Relaxed point defects in Zn2GePbO6 (R3)

Each is one defect in a periodic cell, named by the atoms that it adds and removes. Nearby atoms may have rearranged, and its site needn't be the most stable one. Unless it was free, the lattice is the bulk crystal's, which may come from another functional.

Li in place of one Zn atom (Ge8LiO48Pb8Zn15, charge +1), loosely relaxed in r2SCAN:
80
Lattice="-5.2431 -9.0812 0 -10.4861 0 0 -5.2431 -3.0271 -9.19" pbc="T T T"
Zn -10.572 -9.172 -8.845
Zn -15.679 -9.048 -8.712
Zn -13.074 -4.524 -8.731
Zn -7.88 -4.53 -8.621
O -9.283 -7.321 -8.289
O -9.547 -10.74 -8.057
O -14.75 -10.719 -8.015
O -17.597 -9.009 -8.042
O -12.396 -9.045 -8.022
O -14.7 -7.394 -8.006
O -12.152 -6.203 -8.043
O -6.8 -6.16 -7.996
O -15.007 -4.476 -8.041
O -9.792 -4.409 -7.971
O -6.869 -2.864 -8.016
O -12.107 -2.832 -8.027
Ge -13.055 -7.545 -7.109
Ge -7.71 -7.517 -7.09
Ge -5.217 -3.001 -7.107
Ge -10.478 -2.94 -7.066
Pb -18.356 -10.545 -6.574
Pb -10.499 -5.927 -6.606
Pb -13.063 -10.56 -6.509
Pb -15.641 -5.999 -6.512
O -8.721 -8.709 -5.933
O -11.54 -7.601 -5.881
O -8.517 -6.198 -5.892
O -16.395 -10.72 -5.784
O -11.09 -10.748 -5.787
O -13.867 -8.748 -5.78
O -16.831 -7.614 -5.78
O -13.698 -6.218 -5.769
O -6.029 -4.216 -5.795
O -14.222 -3.09 -5.809
O -9.002 -3.056 -5.758
O -11.306 -4.172 -5.745
Zn -15.679 -9.046 -4.959
Zn -10.497 -9.013 -4.976
Zn -7.85 -4.508 -4.978
Zn -13.099 -4.502 -4.925
Zn -7.893 -7.499 -4.152
Zn -13.125 -7.563 -4.09
Zn -10.466 -3.057 -4.089
Zn -5.269 -3.041 -4.123
O -12.177 -9.267 -3.466
O -6.915 -9.181 -3.497
O -6.894 -5.892 -3.496
O -7.207 -3.026 -3.465
O -15.066 -7.558 -3.444
O -9.797 -7.613 -3.436
O -12.133 -5.93 -3.415
O -9.558 -4.761 -3.439
O -4.292 -4.702 -3.391
O -4.234 -1.459 -3.37
O -9.539 -1.367 -3.418
O -12.486 -3.029 -3.321
Ge -2.553 -1.396 -2.632
Ge -10.497 -6.098 -2.512
Ge -5.288 -6.072 -2.539
Ge -7.873 -1.542 -2.524
Pb -10.532 -9.153 -1.921
Pb -15.713 -9.096 -1.905
Pb -13.139 -4.625 -1.877
Pb -7.886 -4.563 -1.94
O -6.169 -7.354 -1.253
O -8.559 -9.461 -1.176
O -13.759 -9.292 -1.207
O -11.303 -7.316 -1.215
O -14.307 -6.259 -1.219
O -9.024 -6.205 -1.222
O -5.936 -4.82 -1.232
O -11.144 -4.747 -1.199
O -8.73 -2.765 -1.234
O -11.726 -1.661 -1.233
O -6.444 -1.655 -1.246
Zn -13.087 -7.6 -0.371
Li -5.609 -3.113 -0.412
Zn -7.939 -7.656 -0.35
O -3.691 -3.427 -0.264
Zn -10.496 -3.033 -0.349

Li in place of one Zn atom (Ge8LiO48Pb8Zn15, charge +3, atomic moments summing to 1.8 μB), loosely relaxed in r2SCAN:
80
Lattice="-5.2431 -9.0812 0 -10.4861 0 0 -5.2431 -3.0271 -9.19" pbc="T T T"
O -10.572 -7.509 -9.085
Zn -10.608 -9.503 -8.661
Zn -15.722 -9.083 -8.711
Zn -7.855 -4.572 -8.686
Zn -13.098 -4.503 -8.749
O -12.459 -9.107 -8.073
O -9.499 -10.883 -8.02
O -14.762 -10.759 -8.016
O -17.655 -9.024 -8.012
O -14.743 -7.447 -7.968
O -6.913 -6.279 -7.98
O -12.239 -6.194 -7.968
O -15.018 -4.557 -8.006
O -9.8 -4.528 -7.981
O -12.109 -2.854 -8.038
O -6.856 -2.905 -8.011
Ge -13.089 -7.62 -7.088
Ge -5.242 -3.088 -7.056
Ge -10.481 -2.992 -7.097
Ge -7.614 -7.611 -6.904
Pb -18.351 -10.643 -6.507
Pb -13.091 -10.642 -6.496
Pb -15.613 -6.038 -6.485
Pb -10.559 -5.952 -6.492
O -11.497 -7.727 -5.956
O -8.712 -8.792 -5.917
O -8.56 -6.291 -5.903
O -11.112 -10.799 -5.805
O -16.37 -10.744 -5.808
O -13.849 -8.805 -5.777
O -6.067 -4.3 -5.765
O -11.341 -4.181 -5.779
O -14.261 -3.166 -5.762
O -9.025 -3.136 -5.777
O -13.661 -6.277 -5.725
O -16.792 -7.619 -5.62
Zn -7.887 -4.578 -5.022
Zn -15.65 -9.131 -4.903
Zn -10.454 -9.096 -4.93
Zn -13.092 -4.521 -4.866
Zn -13.07 -7.579 -4.099
Zn -10.494 -3.013 -4.09
Zn -5.236 -3.018 -4.079
Zn -7.844 -7.569 -3.933
O -12.143 -9.231 -3.462
O -9.544 -4.744 -3.507
O -6.919 -9.258 -3.385
O -15.001 -7.63 -3.434
O -9.778 -7.542 -3.444
O -12.13 -5.911 -3.425
O -4.317 -4.719 -3.37
O -12.42 -3.016 -3.412
O -7.163 -2.999 -3.418
O -9.493 -1.367 -3.42
O -4.248 -1.355 -3.434
O -6.833 -5.862 -3.347
Ge -5.145 -6.163 -2.576
Ge -10.499 -6.054 -2.526
Ge -7.846 -1.473 -2.517
Ge -2.628 -1.533 -2.48
Pb -7.954 -4.492 -2.014
Pb -15.751 -9.123 -1.886
Pb -10.479 -9.07 -1.934
Pb -13.092 -4.517 -1.871
O -8.517 -9.268 -1.179
O -13.775 -9.244 -1.204
O -11.271 -7.252 -1.197
O -6.075 -7.208 -1.225
O -14.263 -6.165 -1.192
O -8.985 -6.13 -1.228
O -11.099 -4.713 -1.223
O -8.684 -2.722 -1.186
O -3.435 -2.714 -1.178
O -11.634 -1.638 -1.16
O -6.443 -1.542 -1.215
O -5.714 -4.376 -1.145
Zn -13.058 -7.573 -0.381
Li -5.161 -2.555 -0.365
Zn -7.94 -7.578 -0.341
Zn -10.472 -3.037 -0.314

Li in place of one Zn atom (Ge8LiO48Pb8Zn15, atomic moments summing to 0.9 μB), loosely relaxed in r2SCAN:
80
Lattice="-5.2431 -9.0812 0 -10.4861 0 0 -5.2431 -3.0271 -9.19" pbc="T T T"
Zn -10.558 -9.164 -8.854
Zn -15.689 -9.047 -8.722
Zn -13.08 -4.516 -8.73
Zn -7.896 -4.565 -8.64
O -9.552 -10.746 -8.057
O -9.36 -7.351 -8.143
O -15.023 -4.487 -8.06
O -14.746 -10.716 -8.032
O -17.617 -9.009 -8.031
O -12.389 -9.037 -8.023
O -14.697 -7.399 -8.004
O -12.158 -6.192 -8.036
O -6.806 -6.185 -7.982
O -9.792 -4.391 -7.951
O -6.877 -2.874 -8.031
O -12.108 -2.825 -8.04
Ge -13.058 -7.539 -7.104
Ge -7.726 -7.529 -7.055
Ge -5.225 -3.007 -7.119
Ge -10.483 -2.926 -7.069
Pb -18.358 -10.561 -6.562
Pb -10.499 -5.92 -6.573
Pb -13.065 -10.558 -6.519
Pb -15.642 -6.003 -6.498
O -8.704 -8.733 -5.882
O -11.548 -7.606 -5.873
O -8.513 -6.2 -5.86
O -16.375 -10.687 -5.824
O -11.095 -10.748 -5.799
O -13.863 -8.748 -5.78
O -16.826 -7.618 -5.774
O -13.694 -6.211 -5.777
O -11.317 -4.158 -5.762
O -6.05 -4.215 -5.821
O -14.233 -3.108 -5.835
O -8.999 -3.047 -5.758
Zn -10.5 -9.016 -4.968
Zn -7.852 -4.507 -4.969
Zn -15.672 -9.037 -4.938
Zn -13.099 -4.504 -4.878
Zn -13.107 -7.549 -4.076
Zn -7.895 -7.496 -4.127
Zn -5.269 -3.058 -4.13
Zn -10.452 -3.044 -4.104
O -12.168 -9.269 -3.464
O -6.905 -9.161 -3.496
O -6.887 -5.898 -3.494
O -9.549 -4.76 -3.453
O -4.328 -4.731 -3.475
O -7.202 -3.024 -3.469
O -12.419 -2.942 -3.501
O -15.052 -7.572 -3.448
O -9.8 -7.609 -3.436
O -12.124 -5.924 -3.421
O -4.236 -1.466 -3.376
O -9.524 -1.358 -3.418
Ge -2.533 -1.412 -2.678
Ge -5.262 -6.069 -2.556
Ge -10.508 -6.09 -2.511
Ge -7.864 -1.54 -2.53
Pb -7.894 -4.581 -1.952
Pb -15.712 -9.101 -1.891
Pb -10.517 -9.144 -1.927
Pb -13.15 -4.491 -1.827
O -6.168 -7.357 -1.253
O -11.73 -1.696 -1.256
O -13.744 -9.292 -1.205
O -11.302 -7.328 -1.212
O -14.329 -6.254 -1.226
O -8.998 -6.238 -1.241
O -11.064 -4.78 -1.187
O -5.937 -4.817 -1.245
O -8.715 -2.765 -1.242
O -6.435 -1.656 -1.25
O -3.303 -0.396 -1.196
Zn -7.929 -7.672 -0.36
Zn -13.1 -7.566 -0.393
Li -5.652 -3.127 -0.397
Zn -10.483 -3.058 -0.35
O -3.789 -3.431 -0.098

Li in place of one Zn atom (Ge8LiO48Pb8Zn15, charge +2, atomic moments summing to 0.9 μB), loosely relaxed in r2SCAN:
80
Lattice="-5.2431 -9.0812 0 -10.4861 0 0 -5.2431 -3.0271 -9.19" pbc="T T T"
O -10.499 -7.521 -9.092
Zn -15.721 -9.085 -8.711
Zn -7.862 -4.571 -8.695
Zn -13.082 -4.524 -8.743
Zn -10.648 -9.472 -8.641
O -9.514 -10.859 -8.017
O -14.782 -10.777 -8.019
O -12.507 -9.13 -8.046
O -17.653 -9.013 -8
O -14.757 -7.445 -7.961
O -6.915 -6.276 -7.974
O -12.228 -6.243 -7.998
O -15.021 -4.55 -8
O -9.812 -4.529 -8
O -12.122 -2.857 -8.031
O -6.862 -2.907 -8.009
Ge -13.101 -7.629 -7.084
Ge -5.249 -3.078 -7.06
Ge -10.494 -3.002 -7.097
Ge -7.615 -7.603 -6.898
Pb -18.358 -10.639 -6.511
Pb -13.102 -10.636 -6.492
Pb -15.611 -6.032 -6.48
Pb -10.57 -5.972 -6.548
O -8.71 -8.784 -5.915
O -11.513 -7.726 -5.94
O -8.575 -6.285 -5.92
O -11.118 -10.799 -5.798
O -16.376 -10.748 -5.803
O -13.865 -8.808 -5.763
O -6.079 -4.294 -5.771
O -11.337 -4.201 -5.789
O -14.266 -3.164 -5.768
O -9.029 -3.144 -5.787
O -13.673 -6.279 -5.731
O -16.801 -7.619 -5.62
Zn -7.895 -4.581 -4.989
Zn -15.655 -9.128 -4.894
Zn -10.457 -9.092 -4.925
Zn -13.091 -4.528 -4.873
Zn -13.086 -7.57 -4.076
Zn -10.485 -3.02 -4.088
Zn -5.238 -3.018 -4.069
Zn -7.836 -7.562 -3.922
O -12.143 -9.23 -3.465
O -9.532 -4.733 -3.481
O -6.911 -9.253 -3.388
O -15.02 -7.603 -3.423
O -9.768 -7.535 -3.437
O -12.116 -5.905 -3.426
O -4.304 -4.735 -3.406
O -12.408 -3.003 -3.423
O -7.166 -3.004 -3.408
O -9.484 -1.369 -3.422
O -4.237 -1.353 -3.443
O -6.839 -5.857 -3.344
Ge -5.156 -6.13 -2.539
Ge -10.491 -6.048 -2.52
Ge -7.839 -1.472 -2.513
Ge -2.619 -1.527 -2.484
Pb -7.909 -4.498 -1.97
Pb -15.738 -9.101 -1.884
Pb -10.48 -9.07 -1.939
Pb -13.093 -4.512 -1.877
O -8.513 -9.259 -1.193
O -13.772 -9.245 -1.202
O -11.269 -7.253 -1.195
O -6.07 -7.212 -1.207
O -14.23 -6.168 -1.215
O -8.986 -6.128 -1.225
O -11.098 -4.712 -1.211
O -5.72 -4.424 -1.206
O -8.678 -2.722 -1.183
O -3.402 -2.701 -1.188
O -11.618 -1.618 -1.164
O -6.434 -1.537 -1.221
Zn -13.061 -7.573 -0.379
Li -5.152 -2.612 -0.422
Zn -7.936 -7.579 -0.337
Zn -10.47 -3.03 -0.318

Li in place of one Zn atom (Ge19LiO114Pb19Zn37, charge -1), relaxed in r2SCAN:
190
Lattice="0 0 -13.785 7.8646 10.5948 4.595 13.1076 -1.5135 -4.595" pbc="T T T"
O 14.052 -0.171 -17.218
Pb 10.488 -0.004 -15.724
O 7.213 -0.19 -14.991
O 12.46 -0.185 -14.995
O 9.661 1.801 -14.998
O 14.906 1.808 -14.989
O 11.961 2.925 -14.993
O 15.08 4.357 -14.987
Zn 7.863 1.51 -14.149
Zn 13.108 1.514 -14.129
Zn 15.729 6.06 -14.144
Zn 10.484 3.024 -13.3
Zn 15.721 3.027 -13.294
Zn 18.355 7.571 -13.305
O 3.606 0.148 -12.628
O 8.849 0.154 -12.633
O 14.097 0.156 -12.645
O 6.184 1.34 -12.626
O 11.429 1.349 -12.639
O 13.796 3.036 -12.61
O 3.31 3.053 -12.62
O 8.548 3.056 -12.63
O 11.475 4.679 -12.618
O 16.714 4.686 -12.624
O 14.053 5.873 -12.618
O 16.417 7.589 -12.621
O 19.337 9.229 -12.624
Ge 0 0.001 -11.701
Ge 5.238 -0.003 -11.701
Ge 10.491 0.006 -11.709
Ge 7.864 4.549 -11.707
Ge 13.11 4.524 -11.693
Ge 15.73 9.08 -11.699
Pb 2.615 1.515 -11.129
Pb 7.859 1.516 -11.129
Pb 13.101 1.472 -11.097
Pb 10.485 6.049 -11.127
Pb 5.247 6.056 -11.129
Pb 15.729 6.053 -11.125
O 1.472 -0.103 -10.4
O 6.708 -0.098 -10.396
O 11.924 -0.12 -10.428
O 4.592 1.329 -10.403
O 9.826 1.337 -10.403
O 15.094 1.345 -10.413
O 7.037 3.323 -10.401
O 12.292 3.304 -10.391
O 4.092 4.445 -10.395
O 9.334 4.436 -10.397
O 14.583 4.438 -10.388
O 7.218 5.871 -10.395
O 12.459 5.857 -10.389
O 17.702 5.87 -10.398
O 9.677 7.848 -10.375
O 14.903 7.856 -10.393
O 11.962 8.983 -10.388
O 17.197 8.979 -10.395
Zn 5.239 3.031 -9.554
Zn 10.489 3.024 -9.552
Zn 7.862 7.59 -9.57
Zn 15.734 3.027 -9.549
Zn 13.104 7.565 -9.548
Zn 18.351 7.569 -9.534
Zn -0.001 0.001 -8.692
Zn 5.24 0.005 -8.705
Zn 10.526 -0.018 -8.741
Zn 7.864 4.549 -8.71
Zn 13.108 4.544 -8.7
Zn 10.481 9.084 -8.708
Zn 15.733 9.077 -8.7
O 19.031 9.104 -8.05
O 3.317 0.022 -8.044
O 8.565 0.022 -8.032
O 13.801 0.078 -8.04
O 6.237 1.664 -8.035
O 11.473 1.669 -8.029
O 3.572 2.854 -8.038
O 8.808 2.861 -8.03
O 14.052 2.873 -8.016
O 5.932 4.57 -8.032
O 11.176 4.569 -8.028
O 16.425 4.571 -8.024
O 8.852 6.202 -8.026
O 14.101 6.207 -8.023
O 6.188 7.398 -8.033
O 11.434 7.396 -8.025
O 16.686 7.403 -8.015
O 8.553 9.106 -8.029
O 13.799 9.106 -8.028
Ge 2.624 1.506 -7.114
Ge 7.871 1.51 -7.112
Ge 13.111 1.521 -7.096
Ge 5.242 6.06 -7.107
Ge 10.486 6.056 -7.102
Ge 15.741 6.065 -7.098
Pb 5.246 3.03 -6.534
Pb 10.483 3.024 -6.534
Pb 15.734 3.03 -6.533
Pb 7.867 7.573 -6.534
Pb 13.108 7.569 -6.528
Pb 18.388 7.583 -6.503
O 1.797 0.329 -5.832
O 7.039 0.293 -5.803
O 12.299 0.275 -5.814
O 4.108 1.418 -5.807
O 9.338 1.41 -5.799
O 14.58 1.43 -5.78
O 7.222 2.84 -5.806
O 12.454 2.842 -5.793
O 4.425 4.835 -5.802
O 9.666 4.83 -5.8
O 14.913 4.836 -5.794
O 6.718 5.954 -5.808
O 11.96 5.952 -5.797
O 17.207 5.966 -5.797
O 9.84 7.379 -5.799
O 15.08 7.384 -5.793
O 7.038 9.372 -5.805
O 12.28 9.37 -5.802
O 17.505 9.373 -5.819
Zn 5.238 0 -4.957
Zn 10.506 -0.007 -4.974
Zn 7.868 4.543 -4.959
Zn 13.111 4.54 -4.952
Zn 15.727 9.087 -4.956
Li 20.954 9.081 -5.039
Zn 10.485 9.083 -4.937
Zn 2.582 1.488 -4.147
Zn 7.87 1.511 -4.114
Zn 13.108 1.51 -4.113
Zn 5.246 6.055 -4.11
Zn 10.488 6.064 -4.103
Zn 15.725 6.055 -4.105
O 8.815 8.903 -3.454
O 3.573 -0.176 -3.434
O 8.809 -0.173 -3.431
O 5.937 1.537 -3.435
O 11.177 1.537 -3.438
O 3.6 3.166 -3.436
O 8.855 3.174 -3.437
O 14.092 3.179 -3.43
O 6.186 4.362 -3.44
O 11.429 4.372 -3.433
O 16.671 4.369 -3.433
O 8.549 6.075 -3.442
O 13.788 6.084 -3.428
O 6.223 7.711 -3.449
O 11.459 7.725 -3.419
O 16.702 7.708 -3.423
O 14.043 8.913 -3.428
O 19.253 8.887 -3.449
Ge 5.236 3.024 -2.517
Ge 10.491 3.026 -2.511
Ge 15.727 3.027 -2.508
Ge 7.855 7.57 -2.519
Ge 13.091 7.576 -2.503
Ge 18.345 7.569 -2.503
Pb 0.002 0.001 -2.071
Pb 5.24 0.004 -1.939
Pb 7.865 4.537 -1.939
Pb 13.106 4.542 -1.934
Pb 10.452 9.11 -1.905
Pb 15.725 9.085 -1.938
O 1.954 -0.193 -1.218
O 4.416 1.804 -1.205
O 6.712 2.921 -1.211
O 9.838 4.347 -1.206
O 4.599 4.354 -1.208
O 7.037 6.329 -1.213
O 12.281 6.343 -1.197
O 17.528 6.341 -1.199
O 9.344 7.447 -1.222
O 14.571 7.472 -1.199
O 7.247 8.875 -1.238
O 12.444 8.894 -1.201
O 17.689 8.888 -1.189
Zn 2.605 1.502 -0.378
Zn 5.245 6.059 -0.362
Zn 10.483 6.051 -0.36
Zn 7.862 7.614 0.448
Zn 5.237 3.025 0.48
Zn 13.109 7.566 0.49
O 6.226 4.685 1.16
O 8.806 5.893 1.159
O 5.926 7.589 1.16
O 11.19 7.583 1.173
O 8.894 9.198 1.151
O 14.096 9.227 1.162
Ge 10.49 9.075 2.094
O 6.721 9.002 3.375
